Relaxed structures: Pm-3m VRh3(110) on Pnma Sb2S3(101)

3 cells of VRh3(110) on 1 of Sb2S3(101), with [001] along [010]; the film is strained by +1.8% and +0.2% in the plane and −0.5% along its normal. The learned potential PET-MAD placed the film on the substrate, for up to three pairs of terminations. DFT then relaxed up to 6 Å on each side of the interface, with the rest of the substrate held and the rest of the film rigid, and the same atoms of each slab alone.

The interface (45 Rh, 36 S, 24 Sb and 15 V atoms), relaxed in r2SCAN+rVV10:
120
Lattice="3.8389 0 0 0 16.0262 0 0 0 50.4" pbc="T T F"
S 2.878 14.323 6.519
S 0.963 11.507 7.839
Sb 0.959 13.998 8.096
S 0.954 8.05 8.237
Sb 2.872 6.458 8.59
Sb 2.887 10.725 9.53
S 0.957 4.126 9.607
Sb 2.879 2.115 10.09
S 2.88 12.975 10.49
S 0.958 0.448 10.875
S 2.874 6.793 11.05
S 0.963 10.221 11.616
Sb 0.95 5.087 11.869
S 2.881 3.066 12.347
Sb 0.956 12.537 12.449
Sb 0.96 0.814 13.386
S 2.879 15.173 13.525
Sb 2.879 9.296 13.845
S 2.879 11.801 14.171
S 2.879 6.206 14.497
S 0.96 9.19 15.515
S 0.96 3.594 15.841
Sb 0.96 6.1 16.167
S 0.96 0.222 16.488
Sb 2.879 14.581 16.627
Sb 2.879 2.832 17.551
S 0.96 12.333 17.633
Sb 2.879 10.304 18.102
S 2.879 5.137 18.435
S 0.96 8.61 18.898
S 2.879 14.956 19.125
S 0.96 2.402 19.589
Sb 0.96 13.263 19.921
S 2.879 11.233 20.39
Sb 0.96 4.708 20.473
Sb 0.96 8.985 21.397
S 2.879 7.317 21.536
Sb 2.879 1.44 21.856
S 2.879 3.946 22.182
S 2.879 14.377 22.509
S 0.96 1.334 23.526
S 0.96 11.765 23.853
Sb 0.96 14.271 24.179
S 0.96 8.393 24.499
Sb 2.879 6.726 24.638
Sb 2.878 10.966 25.537
S 0.953 4.388 25.792
Sb 2.869 2.38 26.225
S 2.879 13.296 26.4
S 0.953 0.706 27.101
S 2.876 7.084 27.158
S 0.959 10.448 27.396
Sb 0.963 5.443 28.024
S 2.864 3.414 28.494
Sb 0.955 12.608 28.476
Sb 0.966 0.733 29.615
Rh 2.874 11.607 30.181
S 0.953 10.224 30.541
Rh 2.873 2.442 30.729
Sb 2.845 7.704 30.843
Rh 2.883 15.758 30.97
S 3.063 4.714 31.259
S 2.885 13.515 31.287
Rh 0.931 6.452 32.26
Rh 0.955 11.754 32.275
Rh 0.969 1.075 32.356
V 0.993 3.577 32.38
V 0.962 14.462 32.402
V 0.942 9.021 32.451
Rh 2.903 2.409 33.538
Rh 2.862 5.05 33.558
Rh 2.857 7.756 33.588
Rh 2.871 10.436 33.576
Rh 2.878 13.087 33.605
Rh 2.884 15.766 33.618
Rh 0.958 3.74 34.897
V 0.958 6.401 34.928
Rh 0.95 9.089 34.93
Rh 0.96 14.423 34.914
V 0.956 1.057 34.967
V 0.954 11.732 34.95
Rh 2.879 2.394 36.235
Rh 2.875 5.072 36.208
Rh 2.873 10.41 36.235
Rh 2.878 13.07 36.243
Rh 2.879 15.744 36.246
Rh 2.871 7.734 36.253
Rh 0.957 1.058 37.567
V 0.957 3.729 37.567
Rh 0.957 6.4 37.567
V 0.957 9.071 37.567
Rh 0.957 11.742 37.567
V 0.957 14.413 37.567
Rh 2.875 2.386 38.892
Rh 2.876 5.058 38.859
Rh 2.875 7.728 38.892
Rh 2.876 10.4 38.859
Rh 2.875 13.07 38.892
Rh 2.876 15.742 38.859
Rh 0.956 3.73 40.159
Rh 0.956 9.072 40.159
Rh 0.956 14.414 40.159
V 0.959 1.073 40.258
V 0.959 6.415 40.258
V 0.959 11.757 40.258
Rh 2.875 5.113 41.465
Rh 2.875 10.455 41.465
Rh 2.875 15.797 41.465
Rh 2.875 2.397 41.582
Rh 2.875 7.739 41.582
Rh 2.875 13.081 41.582
V 0.957 3.703 42.67
V 0.957 9.045 42.67
V 0.957 14.387 42.67
Rh 0.956 0.995 42.798
Rh 0.956 6.338 42.798
Rh 0.956 11.68 42.798
Rh 2.884 4.288 43.91
Rh 2.884 9.63 43.91
Rh 2.884 14.972 43.91

The strained slab of Pm-3m VRh3(110) alone (45 Rh and 15 V atoms), relaxed in r2SCAN+rVV10:
60
Lattice="3.8389 0 0 0 16.0262 0 0 0 25.92" pbc="T T F"
Rh 2.877 15.796 6.53
Rh 2.878 2.723 6.64
Rh 2.877 13.246 6.559
V 0.96 14.459 7.689
Rh 0.957 11.756 7.841
Rh 0.957 1.065 7.857
V 0.958 3.631 7.874
Rh 0.957 6.361 7.864
V 0.958 9.06 8.01
Rh 2.877 10.353 8.943
Rh 2.877 5.007 8.992
Rh 2.877 7.723 8.962
Rh 2.876 13.031 9.098
Rh 2.876 15.736 9.094
Rh 2.876 2.35 9.157
V 0.959 1.031 10.422
Rh 0.957 3.731 10.424
V 0.958 6.349 10.357
Rh 0.957 9.047 10.371
V 0.959 11.767 10.38
Rh 0.957 14.398 10.403
Rh 2.877 5.065 11.684
Rh 2.877 7.725 11.717
Rh 2.876 10.377 11.701
Rh 2.877 13.05 11.723
Rh 2.877 15.726 11.711
Rh 2.876 2.384 11.755
Rh 0.958 1.041 13.037
V 0.958 3.712 13.037
Rh 0.958 6.383 13.037
V 0.958 9.054 13.037
Rh 0.958 11.725 13.037
V 0.958 14.396 13.037
Rh 2.877 5.041 14.328
Rh 2.877 10.383 14.328
Rh 2.877 15.725 14.328
Rh 2.876 2.369 14.361
Rh 2.876 7.712 14.361
Rh 2.876 13.054 14.361
Rh 0.957 3.714 15.628
Rh 0.957 9.056 15.628
Rh 0.957 14.398 15.628
V 0.96 1.056 15.727
V 0.96 6.398 15.727
V 0.96 11.74 15.727
Rh 2.876 5.096 16.935
Rh 2.876 10.438 16.935
Rh 2.876 15.78 16.935
Rh 2.876 2.381 17.052
Rh 2.876 7.723 17.052
Rh 2.876 13.065 17.052
V 0.958 3.687 18.139
V 0.958 9.028 18.139
V 0.958 14.371 18.139
Rh 0.958 0.979 18.267
Rh 0.958 6.321 18.267
Rh 0.958 11.663 18.267
Rh 2.885 4.272 19.379
Rh 2.885 9.614 19.379
Rh 2.885 14.956 19.379

The interface (45 Rh, 36 S, 24 Sb and 15 V atoms), relaxed in r2SCAN+rVV10:
120
Lattice="3.8389 0 0 0 16.0262 0 0 0 50.4" pbc="T T F"
S 2.878 14.323 6.599
S 0.963 11.507 7.919
Sb 0.959 13.998 8.176
S 0.954 8.05 8.317
Sb 2.872 6.458 8.67
Sb 2.887 10.725 9.611
S 0.957 4.126 9.687
Sb 2.879 2.115 10.17
S 2.88 12.975 10.57
S 0.958 0.448 10.955
S 2.874 6.793 11.13
S 0.963 10.221 11.696
Sb 0.95 5.087 11.949
S 2.881 3.066 12.427
Sb 0.956 12.537 12.529
Sb 0.96 0.814 13.466
S 2.879 15.173 13.605
Sb 2.879 9.296 13.925
S 2.879 11.801 14.251
S 2.879 6.206 14.578
S 0.96 9.19 15.595
S 0.96 3.594 15.921
Sb 0.96 6.1 16.247
S 0.96 0.222 16.568
Sb 2.879 14.581 16.707
Sb 2.879 2.832 17.631
S 0.96 12.333 17.713
Sb 2.879 10.304 18.183
S 2.879 5.137 18.515
S 0.96 8.61 18.978
S 2.879 14.956 19.206
S 0.96 2.402 19.669
Sb 0.96 13.263 20.001
S 2.879 11.233 20.47
Sb 0.96 4.708 20.553
Sb 0.96 8.985 21.477
S 2.879 7.317 21.616
Sb 2.879 1.44 21.936
S 2.879 3.946 22.262
S 2.879 14.377 22.589
S 0.96 1.334 23.606
S 0.96 11.765 23.933
Sb 0.96 14.271 24.259
S 0.96 8.393 24.579
Sb 2.879 6.726 24.718
S 0.958 4.54 25.492
Sb 2.921 10.854 25.633
Sb 2.885 2.155 26.429
S 2.904 13.255 26.573
S 2.882 7.19 27.204
S 0.962 0.718 27.321
S 0.974 10.493 27.602
Sb 0.967 5.419 27.727
Sb 1.009 12.781 28.385
S 2.877 3.585 28.483
S 2.933 11.92 30.208
S 2.832 15.021 30.291
Sb 0.858 1.784 30.631
Sb 0.817 6.327 30.735
S 1.129 9.487 31.064
Rh 2.787 13.389 31.937
Rh 2.72 7.87 31.975
V 2.827 10.651 32.065
V 2.77 0.033 32.184
Rh 2.772 2.673 32.168
V 2.75 5.148 32.288
Rh 0.854 1.249 33.334
Rh 0.822 9.308 33.339
Rh 0.907 12.012 33.317
Rh 0.848 3.973 33.36
Rh 0.81 6.634 33.398
Rh 0.88 14.627 33.355
Rh 2.759 5.338 34.731
V 2.773 7.973 34.693
Rh 2.781 10.66 34.656
V 2.768 13.308 34.695
Rh 2.777 15.974 34.712
V 2.768 2.609 34.75
Rh 0.853 1.305 36.013
Rh 0.852 3.969 36.023
Rh 0.84 6.655 36.032
Rh 0.852 9.315 36
Rh 0.862 11.984 35.985
Rh 0.86 14.655 36.013
Rh 2.772 2.632 37.339
V 2.772 5.303 37.339
Rh 2.772 7.974 37.339
V 2.772 10.645 37.339
Rh 2.772 13.316 37.339
V 2.772 15.987 37.339
Rh 0.853 1.296 38.664
Rh 0.853 3.967 38.664
Rh 0.853 6.639 38.664
Rh 0.853 9.31 38.664
Rh 0.853 11.981 38.664
Rh 0.853 14.652 38.664
V 2.777 2.633 40.007
Rh 2.773 5.303 39.952
V 2.777 7.975 40.007
Rh 2.773 10.645 39.952
V 2.777 13.317 40.007
Rh 2.773 15.987 39.952
Rh 0.852 1.301 41.281
Rh 0.851 3.962 41.279
Rh 0.852 6.643 41.281
Rh 0.851 9.304 41.279
Rh 0.852 11.985 41.281
Rh 0.851 14.646 41.279
Rh 2.772 2.633 42.565
Rh 2.772 7.975 42.565
Rh 2.772 13.317 42.565
V 2.778 5.305 42.693
V 2.778 10.647 42.693
V 2.778 15.989 42.693
Rh 0.854 1.246 43.838
Rh 0.857 4.012 43.837
Rh 0.854 6.588 43.838
Rh 0.857 9.354 43.837
Rh 0.854 11.93 43.838
Rh 0.857 14.696 43.837

The strained slab of Pm-3m VRh3(110) alone (45 Rh and 15 V atoms), relaxed in r2SCAN+rVV10:
60
Lattice="3.8389 0 0 0 16.0262 0 0 0 25.6" pbc="T T F"
Rh 2.793 2.656 6.975
Rh 2.793 7.998 6.975
Rh 2.793 13.34 6.975
V 2.794 5.328 7.112
V 2.794 10.67 7.112
V 2.794 16.012 7.112
Rh 0.873 1.299 8.058
Rh 0.874 4.013 8.058
Rh 0.873 6.641 8.058
Rh 0.874 9.355 8.058
Rh 0.873 11.983 8.058
Rh 0.874 14.697 8.058
V 2.795 2.658 9.475
Rh 2.793 5.327 9.477
V 2.795 8 9.475
Rh 2.793 10.669 9.477
V 2.795 13.342 9.475
Rh 2.793 16.011 9.477
Rh 0.874 1.32 10.8
Rh 0.874 3.992 10.8
Rh 0.874 6.662 10.8
Rh 0.874 9.334 10.8
Rh 0.874 12.004 10.8
Rh 0.874 14.676 10.8
Rh 2.793 2.656 12.126
V 2.793 5.327 12.126
Rh 2.793 7.998 12.126
V 2.793 10.669 12.126
Rh 2.793 13.34 12.126
V 2.793 16.011 12.126
Rh 0.874 1.321 13.452
Rh 0.874 3.992 13.452
Rh 0.874 6.663 13.452
Rh 0.874 9.334 13.452
Rh 0.874 12.005 13.452
Rh 0.874 14.676 13.452
Rh 2.794 5.327 14.74
Rh 2.794 10.67 14.74
Rh 2.794 16.012 14.74
V 2.799 2.658 14.795
V 2.799 8 14.795
V 2.799 13.342 14.795
Rh 0.873 1.325 16.069
Rh 0.873 3.986 16.066
Rh 0.873 6.667 16.069
Rh 0.873 9.328 16.066
Rh 0.873 12.009 16.069
Rh 0.873 14.67 16.066
Rh 2.794 2.657 17.352
Rh 2.794 7.999 17.352
Rh 2.794 13.341 17.352
V 2.8 5.329 17.481
V 2.8 10.671 17.481
V 2.8 16.013 17.481
Rh 0.875 1.271 18.626
Rh 0.878 4.036 18.625
Rh 0.875 6.613 18.626
Rh 0.878 9.378 18.625
Rh 0.875 11.955 18.626
Rh 0.878 14.72 18.625

The interface (45 Rh, 36 S, 24 Sb and 15 V atoms), relaxed in r2SCAN+rVV10:
120
Lattice="3.8389 0 0 0 16.0262 0 0 0 50.4" pbc="T T F"
S 2.878 14.323 6.703
S 0.963 11.507 8.022
Sb 0.959 13.998 8.28
S 0.954 8.05 8.42
Sb 2.872 6.458 8.773
Sb 2.887 10.725 9.714
S 0.957 4.126 9.791
Sb 2.879 2.115 10.273
S 2.88 12.975 10.674
S 0.958 0.448 11.058
S 2.874 6.793 11.233
S 0.963 10.221 11.799
Sb 0.95 5.087 12.053
S 2.881 3.066 12.53
Sb 0.956 12.537 12.632
Sb 0.96 0.814 13.569
S 2.879 15.173 13.708
Sb 2.879 9.296 14.028
S 2.879 11.801 14.354
S 2.879 6.206 14.681
S 0.96 9.19 15.698
S 0.96 3.594 16.025
Sb 0.96 6.1 16.351
S 0.96 0.222 16.671
Sb 2.879 14.581 16.81
Sb 2.879 2.832 17.734
S 0.96 12.333 17.817
Sb 2.879 10.304 18.286
S 2.879 5.137 18.619
S 0.96 8.61 19.082
S 2.879 14.956 19.309
S 0.96 2.402 19.772
Sb 0.96 13.263 20.105
S 2.879 11.233 20.574
Sb 0.96 4.708 20.657
Sb 0.96 8.985 21.581
S 2.879 7.317 21.72
Sb 2.879 1.44 22.04
S 2.879 3.946 22.366
S 2.879 14.377 22.692
S 0.96 1.334 23.71
S 0.96 11.765 24.036
Sb 0.96 14.271 24.362
S 0.96 8.393 24.683
Sb 2.879 6.726 24.821
Sb 2.876 10.951 25.713
S 0.948 4.228 26.343
S 2.879 13.32 26.574
Sb 2.866 2.457 27.296
S 2.872 7.185 27.297
S 0.958 10.584 27.604
S 0.947 0.886 28.312
Sb 0.95 5.634 28.358
Sb 0.97 12.896 28.536
S 2.868 3.875 29.52
Sb 2.844 9.212 29.865
S 2.886 11.908 30.164
S 2.867 14.74 30.179
Sb 0.941 1.321 30.749
S 0.934 6.736 31.164
Rh 2.86 2.754 31.691
Rh 2.861 13.338 31.949
Rh 2.858 0.023 32.017
Rh 2.857 5.333 32.044
Rh 2.855 7.927 32.072
Rh 2.852 10.678 32.056
Rh 0.937 3.99 33.343
V 0.938 11.962 33.322
V 0.936 6.595 33.406
Rh 0.935 9.297 33.404
Rh 0.938 14.657 33.41
V 0.937 1.295 33.494
Rh 2.857 2.616 34.543
Rh 2.857 13.297 34.625
Rh 2.857 16.003 34.638
Rh 2.856 5.284 34.666
Rh 2.855 7.979 34.705
Rh 2.856 10.631 34.665
V 0.937 3.962 35.921
V 0.936 9.299 35.933
V 0.937 14.613 35.927
Rh 0.937 1.298 35.957
Rh 0.937 6.623 36.025
Rh 0.937 11.983 35.953
Rh 2.856 2.62 37.287
Rh 2.856 5.291 37.287
Rh 2.856 7.962 37.287
Rh 2.856 10.633 37.287
Rh 2.856 13.305 37.287
Rh 2.856 15.976 37.287
V 0.937 1.285 38.612
Rh 0.937 3.956 38.612
V 0.937 6.627 38.612
Rh 0.937 9.298 38.612
V 0.937 11.969 38.612
Rh 0.937 14.64 38.612
Rh 2.856 2.626 39.936
Rh 2.856 5.285 39.937
Rh 2.856 7.968 39.936
Rh 2.856 10.627 39.937
Rh 2.856 13.31 39.936
Rh 2.856 15.969 39.937
Rh 0.937 1.284 41.234
Rh 0.937 6.626 41.234
Rh 0.937 11.968 41.234
V 0.936 3.958 41.258
V 0.936 9.3 41.258
V 0.936 14.642 41.258
Rh 2.856 2.604 42.645
Rh 2.857 5.307 42.647
Rh 2.856 7.946 42.645
Rh 2.857 10.649 42.647
Rh 2.856 13.288 42.645
Rh 2.857 15.991 42.647
V 0.936 1.285 43.624
V 0.936 6.627 43.624
V 0.936 11.969 43.624
Rh 0.937 3.952 43.764
Rh 0.937 9.294 43.764
Rh 0.937 14.637 43.764

The strained slab of Pm-3m VRh3(110) alone (45 Rh and 15 V atoms), relaxed in r2SCAN+rVV10:
60
Lattice="3.8389 0 0 0 16.0262 0 0 0 25.6" pbc="T T F"
Rh 2.853 0.034 6.963
Rh 2.852 2.603 6.963
Rh 2.853 5.376 6.963
Rh 2.852 7.946 6.963
Rh 2.853 10.718 6.963
Rh 2.852 13.288 6.963
V 0.934 1.319 8.126
V 0.934 6.661 8.126
V 0.934 12.003 8.126
Rh 0.933 3.99 8.249
Rh 0.933 9.332 8.249
Rh 0.933 14.674 8.249
Rh 2.852 2.66 9.527
Rh 2.852 5.32 9.527
Rh 2.852 8.002 9.527
Rh 2.852 10.662 9.527
Rh 2.852 13.344 9.527
Rh 2.852 16.004 9.527
Rh 0.933 1.319 10.848
V 0.934 3.99 10.818
Rh 0.933 6.661 10.848
V 0.934 9.332 10.818
Rh 0.933 12.003 10.848
V 0.934 14.674 10.818
Rh 2.852 2.654 12.147
Rh 2.852 5.325 12.147
Rh 2.852 7.996 12.147
Rh 2.852 10.667 12.147
Rh 2.852 13.338 12.147
Rh 2.852 16.009 12.147
V 0.933 1.319 13.473
Rh 0.933 3.99 13.473
V 0.933 6.661 13.473
Rh 0.933 9.332 13.473
V 0.933 12.003 13.473
Rh 0.933 14.674 13.473
Rh 2.852 2.66 14.796
Rh 2.852 5.319 14.798
Rh 2.852 8.002 14.796
Rh 2.852 10.661 14.798
Rh 2.852 13.344 14.796
Rh 2.852 16.003 14.798
Rh 0.933 1.318 16.095
V 0.932 3.992 16.119
Rh 0.933 6.66 16.095
V 0.932 9.334 16.119
Rh 0.933 12.002 16.095
V 0.932 14.676 16.119
Rh 2.853 -0.001 17.508
Rh 2.852 2.638 17.506
Rh 2.853 5.341 17.508
Rh 2.852 7.98 17.506
Rh 2.853 10.683 17.508
Rh 2.852 13.322 17.506
V 0.932 1.319 18.485
V 0.932 6.661 18.485
V 0.932 12.003 18.485
Rh 0.933 3.986 18.625
Rh 0.933 9.328 18.625
Rh 0.933 14.67 18.625
